Relaxed structures: Ia-3 Y2O3(110) on Fm-3m CaF2(110)

1 cell of Y2O3(110) on 4 of CaF2(110), with [1-11] along [1-1-1]; the film is strained by +2.5% and +2.5% in the plane and −1.8% along its normal. The learned potential PET-MAD placed the film on the substrate, for up to three pairs of terminations. DFT then relaxed up to 6 Å on each side of the interface, with the rest of the substrate held and the rest of the film rigid, and the same atoms of each slab alone.

The interface (40 Ca, 80 F, 60 O and 40 Y atoms), relaxed in r2SCAN+rVV10:
220
Lattice="7.6747 5.4269 0 -7.6747 5.4269 0 0 0 50.4" pbc="T T F"
F 0.003 1.426 7.253
F -3.834 4 7.261
F 0.003 4 7.261
F 3.841 4 7.261
F -3.835 6.853 7.253
F 0.003 6.853 7.253
F 3.84 6.853 7.253
F 0.003 9.427 7.261
Ca -1.916 2.713 7.441
Ca 1.922 2.713 7.441
Ca -1.916 8.14 7.441
Ca 1.921 8.14 7.441
Ca 0.001 0 9.112
Ca -3.836 5.427 9.112
Ca 0.001 5.427 9.112
Ca 3.839 5.427 9.112
F -5.754 4.078 9.217
F -1.916 4.078 9.217
F 1.921 4.078 9.217
F 5.758 4.078 9.217
F -5.754 6.775 9.215
F -1.917 6.775 9.215
F 1.921 6.775 9.215
F 5.758 6.775 9.215
F 0.001 1.355 11.099
Ca -1.918 2.713 11.134
Ca 1.919 2.713 11.134
F -3.836 4.071 11.1
F 0.001 4.071 11.1
F 3.839 4.071 11.1
F -3.836 6.782 11.099
F 0.001 6.782 11.099
F 3.839 6.782 11.099
Ca -1.918 8.14 11.134
Ca 1.919 8.14 11.134
F 0.001 9.498 11.1
Ca 0 0 13.029
F -1.919 1.357 13.029
F 1.919 1.357 13.029
F -5.756 4.07 13.029
F -1.919 4.07 13.029
F 1.919 4.07 13.029
F 5.756 4.07 13.029
Ca -3.837 5.427 13.029
Ca 0 5.427 13.029
Ca 3.837 5.427 13.029
F -1.919 6.784 13.029
F 1.919 6.784 13.029
F 0 1.357 14.947
Ca -1.919 2.713 14.947
Ca 1.919 2.713 14.947
F -3.837 4.07 14.947
F 0 4.07 14.947
F 3.837 4.07 14.947
F -3.837 6.784 14.947
F 0 6.784 14.947
F 3.837 6.784 14.947
Ca -1.919 8.14 14.947
Ca 1.919 8.14 14.947
F 0 9.497 14.947
Ca 0 0 16.866
F -1.919 1.357 16.866
F 1.919 1.357 16.866
F -5.756 4.07 16.866
F -1.919 4.07 16.866
F 1.919 4.07 16.866
F 5.756 4.07 16.866
Ca -3.837 5.427 16.866
Ca 0 5.427 16.866
Ca 3.837 5.427 16.866
F -1.919 6.784 16.866
F 1.919 6.784 16.866
F 0 1.357 18.785
Ca -1.919 2.713 18.785
Ca 1.919 2.713 18.785
F -3.837 4.07 18.785
F 0 4.07 18.785
F 3.837 4.07 18.785
F -3.837 6.784 18.785
F 0 6.784 18.785
F 3.837 6.784 18.785
Ca -1.919 8.14 18.785
Ca 1.919 8.14 18.785
F 0 9.497 18.785
F -1.893 4.077 20.689
F 1.93 4.066 20.675
Ca -3.829 5.42 20.709
Ca 0.014 5.438 20.685
Ca 3.826 5.425 20.701
Ca 7.662 5.427 20.722
F -5.72 6.771 20.691
F -1.921 6.788 20.713
F 1.922 6.792 20.703
F 5.718 6.769 20.677
F -1.913 9.485 20.708
F 1.876 9.496 20.716
F -0.005 1.371 22.539
Ca -1.907 2.698 22.555
Ca 1.953 2.676 22.576
F 0.099 4.048 22.582
F -3.859 4.081 22.569
F 3.846 4.109 22.6
F 0.004 6.782 22.6
Ca -1.932 8.151 22.643
Ca 1.884 8.185 22.641
F -3.788 6.804 22.664
F 3.778 6.826 22.653
F -0.082 9.5 22.71
F 1.791 1.318 24.448
F -1.9 4.047 24.356
Ca 0.029 5.307 24.445
F -1.858 1.365 24.467
F -5.726 4.054 24.52
F 2.127 4.012 24.625
Ca -3.852 5.454 24.594
Ca 3.838 5.604 24.568
F 5.5 4.042 24.714
F -1.737 6.772 24.674
F 1.801 6.791 24.713
Ca -0.035 10.698 24.745
O -3.712 4.039 26.31
O -0.07 4.126 26.335
Y 1.642 2.602 26.373
Y -1.923 2.749 26.411
O -3.991 7.011 26.542
O 0.068 8.995 26.456
O 3.989 6.639 26.627
Y -1.949 8.091 26.565
Y 2.181 8.197 26.623
O -0.037 1.22 26.681
O 5.462 4.212 28.105
Y -3.581 5.373 28.079
O 2.032 3.787 28.165
O -1.602 6.689 28.235
Y -0.025 10.435 28.247
Y 0.026 5.064 28.325
O 1.602 6.709 28.336
O -1.95 3.774 28.449
O -5.545 4.221 28.43
Y 3.57 5.455 28.486
O 0.107 1.271 29.789
O -4.015 6.637 29.906
Y -2.208 8.145 29.927
O 3.99 7.068 30.032
Y 1.902 8.114 30.11
Y 1.927 2.691 30.156
O -0.181 9.18 30.207
Y -1.646 2.66 30.35
O 3.744 4.11 30.445
O 0.183 4.156 30.382
Y -7.421 5.404 31.732
O 1.665 6.571 31.792
O -1.849 7.003 31.795
O -5.437 4.099 31.895
O -2.248 4.098 32.025
Y -3.844 5.733 31.96
Y 3.834 5.766 31.957
O 1.837 1.582 32.123
O 5.997 6.573 32.125
Y -0.267 5.399 32.185
O 3.931 4.097 33.483
Y 1.647 8.088 33.566
O -0.184 9.592 33.558
O 0.148 3.746 33.709
Y -1.925 2.683 33.796
Y -1.927 8.111 33.795
O 3.671 7.049 33.884
Y 2.175 2.707 34.025
O -3.67 6.63 34.032
O -0.114 6.698 34.108
Y 4.088 5.395 35.405
O -2.175 4.221 35.465
O 1.985 9.213 35.469
O -1.603 1.268 35.567
Y -0.011 5.031 35.633
Y -0.01 10.488 35.631
O 1.584 1.269 35.697
O 2.155 4.227 35.799
O -2.004 9.216 35.797
Y -4.106 5.394 35.859
Y -2.187 2.702 37.239
O 3.656 6.63 37.234
O 0.092 6.7 37.156
O -3.688 7.051 37.378
Y 1.91 2.686 37.469
Y 1.913 8.111 37.468
O -0.168 3.746 37.56
Y -1.662 8.093 37.697
O 0.169 9.591 37.703
O -3.944 4.095 37.78
O -1.831 1.553 39.133
Y 0.253 5.419 39.074
O -6.023 6.55 39.121
O 2.252 4.092 39.238
Y 3.827 5.728 39.277
Y -3.822 5.765 39.293
O 5.421 4.1 39.356
Y 7.385 5.383 39.487
O -1.685 6.581 39.456
O 1.838 7.034 39.487
O -3.68 4.07 40.837
O -0.172 4.107 40.832
Y 1.675 2.621 40.917
O 0.116 9.154 41.07
Y -1.909 2.647 41.193
O -4.012 7.012 41.218
Y -1.989 8.085 41.247
O 4 6.596 41.359
O -0.088 1.228 41.514
Y 2.156 8.115 41.48
O 1.996 3.8 42.737
Y -3.488 5.266 42.666
O -1.59 6.524 42.672
O 5.519 4.361 42.84
Y -0.037 5.033 42.809
Y -0.001 10.392 42.811
O 1.667 6.57 42.943
O -5.565 4.48 43.024
Y 3.464 5.279 42.986
O -1.896 3.763 43.091

The strained slab of Ia-3 Y2O3(110) alone (60 O and 40 Y atoms), relaxed in r2SCAN+rVV10:
100
Lattice="7.6747 5.4269 0 -7.6747 5.4269 0 0 0 30.24" pbc="T T F"
O -3.701 4.039 6.685
O -0.105 4.11 6.75
Y 1.533 2.662 6.905
O 0.138 8.806 6.944
O -4.016 7.282 6.999
Y -1.957 2.767 7.067
Y -1.921 8.136 7.081
Y 2.271 8.189 7.228
O -0.055 1.329 7.298
O 4.041 6.734 7.273
Y -3.629 5.472 8.372
O 1.963 3.804 8.644
O 5.5 4.208 8.558
O -1.636 6.725 8.646
Y 0.003 10.431 8.65
Y 0.007 5.093 8.74
O -1.996 3.855 8.945
O -5.506 4.232 8.886
O 1.613 6.698 8.863
Y 3.568 5.452 8.965
O 0.105 1.257 10.27
O -4.019 6.637 10.341
Y -2.212 8.14 10.399
O 3.997 7.065 10.519
Y 1.909 2.68 10.621
Y 1.909 8.12 10.603
O -0.169 9.176 10.658
Y -1.649 2.669 10.822
O 0.167 4.167 10.831
O 3.752 4.099 10.905
Y -7.42 5.402 12.196
O 1.666 6.569 12.256
O -1.848 7.001 12.258
O -5.436 4.098 12.359
Y -3.842 5.731 12.424
Y 3.835 5.763 12.421
O -2.246 4.096 12.488
O 1.838 1.58 12.587
Y -0.266 5.397 12.649
O 5.998 6.571 12.589
O 3.932 4.095 13.947
Y 1.649 8.086 14.03
O -0.183 9.59 14.022
O 0.149 3.744 14.173
Y -1.924 2.681 14.26
O 3.672 7.047 14.348
Y -1.926 8.11 14.259
Y 2.176 2.705 14.489
O -3.669 6.628 14.495
O -0.112 6.696 14.571
O -2.174 4.22 15.929
Y 4.089 5.393 15.869
O 1.986 9.211 15.933
O -1.602 1.266 16.031
Y -0.01 5.029 16.097
Y -0.009 10.486 16.095
O 1.585 1.267 16.161
O 2.156 4.225 16.263
Y -4.105 5.391 16.323
O -2.003 9.214 16.261
O 0.093 6.698 17.62
Y -2.186 2.7 17.703
O 3.657 6.628 17.698
O -3.687 7.049 17.842
Y 1.911 2.684 17.933
Y 1.914 8.109 17.932
O -0.167 3.744 18.024
O -3.943 4.093 18.244
Y -1.661 8.091 18.161
O 0.17 9.589 18.167
Y 0.254 5.417 19.537
O -1.83 1.551 19.596
O -6.022 6.548 19.585
O 2.253 4.09 19.702
Y 3.828 5.726 19.741
O 5.422 4.098 19.819
Y -3.821 5.763 19.757
O -1.683 6.579 19.92
Y 7.386 5.381 19.951
O 1.839 7.032 19.951
O -3.679 4.068 21.301
O -0.171 4.105 21.296
Y 1.676 2.619 21.381
O 0.118 9.152 21.534
Y -1.907 2.646 21.657
O -4.011 7.01 21.682
Y -1.988 8.083 21.711
O 4.001 6.594 21.823
Y 2.157 8.113 21.944
O -0.086 1.226 21.978
Y -3.487 5.264 23.13
O -1.589 6.522 23.136
O 1.997 3.798 23.201
O 5.52 4.359 23.304
Y -0.036 5.031 23.273
Y 0 10.39 23.274
O 1.668 6.568 23.406
O -5.564 4.478 23.488
Y 3.465 5.277 23.45
O -1.895 3.761 23.555

The interface (40 Ca, 80 F, 60 O and 40 Y atoms), relaxed in r2SCAN+rVV10:
220
Lattice="7.6747 5.4269 0 -7.6747 5.4269 0 0 0 50.4" pbc="T T F"
F 0.003 1.426 7.196
F -3.834 4 7.204
F 0.003 4 7.204
F 3.841 4 7.204
F -3.835 6.853 7.196
F 0.003 6.853 7.196
F 3.84 6.853 7.196
F 0.003 9.427 7.204
Ca -1.916 2.713 7.384
Ca 1.922 2.713 7.384
Ca -1.916 8.14 7.384
Ca 1.921 8.14 7.384
Ca 0.001 0 9.055
Ca -3.836 5.427 9.055
Ca 0.001 5.427 9.055
Ca 3.839 5.427 9.055
F -5.754 4.078 9.16
F -1.916 4.078 9.16
F 1.921 4.078 9.16
F 5.758 4.078 9.16
F -5.754 6.775 9.158
F -1.917 6.775 9.158
F 1.921 6.775 9.158
F 5.758 6.775 9.158
F 0.001 1.355 11.042
F -3.836 4.071 11.043
F 0.001 4.071 11.043
F 3.839 4.071 11.043
F -3.836 6.782 11.042
F 0.001 6.782 11.042
F 3.839 6.782 11.042
F 0.001 9.498 11.043
Ca -1.918 2.713 11.078
Ca 1.919 2.713 11.078
Ca -1.918 8.14 11.078
Ca 1.919 8.14 11.078
Ca 0 0 12.972
F -1.919 1.357 12.972
F 1.919 1.357 12.972
F -5.756 4.07 12.972
F -1.919 4.07 12.972
F 1.919 4.07 12.972
F 5.756 4.07 12.972
Ca -3.837 5.427 12.972
Ca 0 5.427 12.972
Ca 3.837 5.427 12.972
F -1.919 6.784 12.972
F 1.919 6.784 12.972
F 0 1.357 14.89
Ca -1.919 2.713 14.89
Ca 1.919 2.713 14.89
F -3.837 4.07 14.89
F 0 4.07 14.89
F 3.837 4.07 14.89
F -3.837 6.784 14.89
F 0 6.784 14.89
F 3.837 6.784 14.89
Ca -1.919 8.14 14.89
Ca 1.919 8.14 14.89
F 0 9.497 14.89
Ca 0 0 16.809
F -1.919 1.357 16.809
F 1.919 1.357 16.809
F -5.756 4.07 16.809
F -1.919 4.07 16.809
F 1.919 4.07 16.809
F 5.756 4.07 16.809
Ca -3.837 5.427 16.809
Ca 0 5.427 16.809
Ca 3.837 5.427 16.809
F -1.919 6.784 16.809
F 1.919 6.784 16.809
F 0 1.357 18.728
Ca -1.919 2.713 18.728
Ca 1.919 2.713 18.728
F -3.837 4.07 18.728
F 0 4.07 18.728
F 3.837 4.07 18.728
F -3.837 6.784 18.728
F 0 6.784 18.728
F 3.837 6.784 18.728
Ca -1.919 8.14 18.728
Ca 1.919 8.14 18.728
F 0 9.497 18.728
F -1.911 1.357 20.649
F -1.894 4.067 20.645
F 5.738 4.074 20.63
Ca 0.008 5.422 20.639
Ca 3.826 5.43 20.622
F -5.751 6.781 20.642
F -1.921 6.78 20.629
F 1.91 6.782 20.607
Ca -0.008 0.007 20.66
F -5.754 4.086 20.655
F 1.912 4.058 20.652
Ca -3.824 5.426 20.673
F 3.799 4.067 22.548
F 0.004 6.79 22.512
F 3.8 6.817 22.483
Ca -1.95 8.126 22.519
Ca 1.905 8.179 22.515
F 0.036 1.358 22.564
Ca -1.885 2.71 22.569
Ca 1.932 2.667 22.578
F -3.738 4.083 22.611
F 0.039 4.069 22.605
F -3.84 6.782 22.563
F -0.09 9.505 22.588
F 5.699 6.751 24.348
Ca 3.809 5.497 24.367
F -1.862 6.758 24.364
F 1.866 6.764 24.377
F 1.933 9.426 24.371
Ca 0.006 5.446 24.467
F -5.698 6.686 24.472
Ca -0.001 0.001 24.569
F 5.599 4.006 24.606
F -1.792 4.012 24.71
F 1.932 3.98 24.733
Ca -3.807 5.343 24.658
O -0.143 1.625 26.332
O 3.82 6.527 26.319
Y -1.648 8.039 26.331
Y 1.928 7.917 26.396
O 0.185 9.416 26.449
Y 1.929 2.35 26.497
O -4.087 3.946 26.549
O -0.046 6.536 26.502
O -3.64 6.953 26.512
Y -2.194 2.605 26.565
O 2.014 4.039 27.879
O 5.513 3.941 28.016
Y 7.405 5.471 28.014
O -1.723 4.361 28.106
Y -3.792 5.402 28.192
Y 3.798 5.481 28.264
O -5.882 6.496 28.334
Y 0.261 5.426 28.438
O 5.625 6.86 28.519
O 2.049 6.959 28.468
Y 2.19 2.726 29.862
O -4.078 3.903 29.9
O 0.054 9.774 29.91
Y -1.915 3.114 30.048
O -3.506 6.857 30.006
O -0.346 6.859 30.112
Y -1.937 8.494 30.091
O 0.26 3.914 30.223
O 3.733 4.333 30.254
Y 1.642 8.175 30.29
O -1.82 1.44 31.584
O 1.739 1.508 31.66
Y -4.104 5.431 31.667
O 2.071 6.516 31.81
Y -0.004 0.028 31.897
Y -0.002 5.453 31.897
O -2.08 4.392 31.985
Y 4.098 5.477 32.127
O -1.747 9.4 32.133
O 1.809 9.468 32.209
Y -1.664 2.738 33.506
O -3.767 6.556 33.57
O -0.252 6.991 33.566
Y 1.913 2.404 33.733
O 0.32 4.037 33.668
Y 1.912 7.801 33.734
O 3.507 4.039 33.798
O -0.081 1.132 33.898
O 4.078 6.997 33.9
Y -2.183 8.163 33.96
O -5.66 4.043 35.258
O -2.096 3.973 35.335
Y -0.264 5.472 35.34
O 5.91 4.394 35.48
Y -3.839 5.454 35.57
Y 3.833 5.456 35.57
O 1.755 6.516 35.662
O 2.092 1.507 35.805
Y -7.414 5.436 35.799
O -2.021 6.865 35.881
O 3.588 3.914 37.239
O 0.074 4.346 37.242
Y 2.177 8.174 37.18
O 4.16 6.869 37.343
Y -1.921 3.076 37.408
Y -1.918 8.535 37.405
O -0.324 1.441 37.472
Y 1.656 2.742 37.633
O -3.915 4.352 37.571
O 0.245 9.343 37.573
O -1.841 6.87 38.918
Y 3.562 5.438 39.012
O 1.741 6.941 38.996
Y 0.003 0.037 39.232
Y 0.003 5.455 39.214
O -5.594 6.52 39.17
O 5.591 4.411 39.308
Y -3.553 5.492 39.432
O -1.746 3.984 39.487
O 1.804 4.029 39.562
O -0.256 1.578 40.947
O 3.911 6.626 40.886
Y -1.663 8.23 40.873
O 0.299 9.472 40.971
Y 1.906 7.87 41.095
Y 1.904 2.358 41.192
O -4.129 4.076 41.189
O -0.062 6.576 41.189
O -3.589 6.989 41.272
Y -2.129 2.823 41.468
O 1.971 4.099 42.549
O 5.547 4.079 42.567
Y 7.318 5.537 42.616
O -1.747 4.627 42.848
Y -3.836 5.489 42.758
Y 3.869 5.544 42.77
Y 0.382 5.438 42.936
O -5.897 6.161 42.903
O 5.619 6.813 43.144
O 2.012 6.894 43.077

The strained slab of Ia-3 Y2O3(110) alone (60 O and 40 Y atoms), relaxed in r2SCAN+rVV10:
100
Lattice="7.6747 5.4269 0 -7.6747 5.4269 0 0 0 30.24" pbc="T T F"
O 3.807 6.529 6.692
O -0.201 1.816 6.768
Y -1.553 8.044 6.807
O 0.25 9.331 6.846
Y 1.912 2.296 6.975
O -0.081 6.57 7.044
O -3.606 7.125 6.951
Y 1.948 7.794 6.979
Y -2.275 2.605 7.129
O -4.172 3.853 7.117
O 2.005 3.986 8.265
Y 7.427 5.45 8.308
O -2.083 9.363 8.423
Y -3.769 5.422 8.538
O -1.75 4.35 8.564
Y 3.819 5.407 8.595
O -5.88 6.49 8.71
Y 0.242 5.379 8.866
O 5.59 6.829 8.945
O 2.086 6.862 8.951
Y 2.209 2.717 10.29
O -4.08 3.913 10.32
O 0.075 9.794 10.29
O -3.507 6.862 10.422
Y -1.936 3.102 10.488
O -0.341 6.851 10.534
Y -1.913 8.49 10.503
O 3.746 4.32 10.644
O 0.263 3.887 10.651
Y 1.656 8.178 10.708
O -1.814 1.432 11.995
O 1.745 1.5 12.071
Y -4.098 5.423 12.078
O 2.077 6.508 12.221
Y 0.002 0.019 12.307
Y 0.004 5.445 12.308
O -2.074 4.384 12.396
Y 4.104 5.469 12.537
O -1.741 9.392 12.544
O 1.815 9.46 12.62
Y -1.658 2.73 13.917
O -3.761 6.548 13.981
O -0.246 6.983 13.977
Y 1.919 2.396 14.143
O 0.326 4.029 14.079
Y 1.918 7.793 14.145
O 3.513 4.031 14.209
O -0.075 1.124 14.309
O 4.084 6.989 14.311
Y -2.177 8.155 14.371
O -5.654 4.035 15.668
O -2.09 3.965 15.746
Y -0.258 5.464 15.751
O 5.916 4.386 15.89
Y -3.833 5.446 15.98
Y 3.839 5.448 15.981
O 1.761 6.508 16.072
O 2.098 1.499 16.216
Y -7.408 5.428 16.209
O -2.015 6.857 16.292
O 3.594 3.906 17.65
Y 2.183 8.166 17.591
O 0.08 4.338 17.653
Y -1.914 3.068 17.818
O 4.166 6.861 17.753
Y -1.912 8.527 17.816
O -0.318 1.433 17.883
Y 1.662 2.734 18.044
O -3.909 4.343 17.981
O 0.251 9.335 17.984
O -1.835 6.862 19.329
Y 3.568 5.43 19.422
O 1.747 6.933 19.407
Y 0.009 0.029 19.643
Y 0.009 5.447 19.625
O -5.588 6.512 19.581
O 5.597 4.403 19.719
Y -3.547 5.484 19.843
O -1.74 3.976 19.898
O 1.81 4.021 19.973
O 3.917 6.618 21.297
Y -1.657 8.222 21.284
O -0.25 1.57 21.358
O 0.305 9.464 21.382
Y 1.912 7.862 21.506
Y 1.91 2.35 21.603
O -4.123 4.068 21.6
O -0.056 6.568 21.6
O -3.583 6.981 21.683
Y -2.123 2.815 21.879
O 1.977 4.091 22.96
O 5.553 4.071 22.978
Y 7.324 5.528 23.027
Y -3.83 5.481 23.169
Y 3.875 5.536 23.18
O -1.741 4.619 23.259
Y 0.388 5.43 23.347
O -5.891 6.153 23.313
O 2.018 6.886 23.488
O 5.625 6.805 23.555
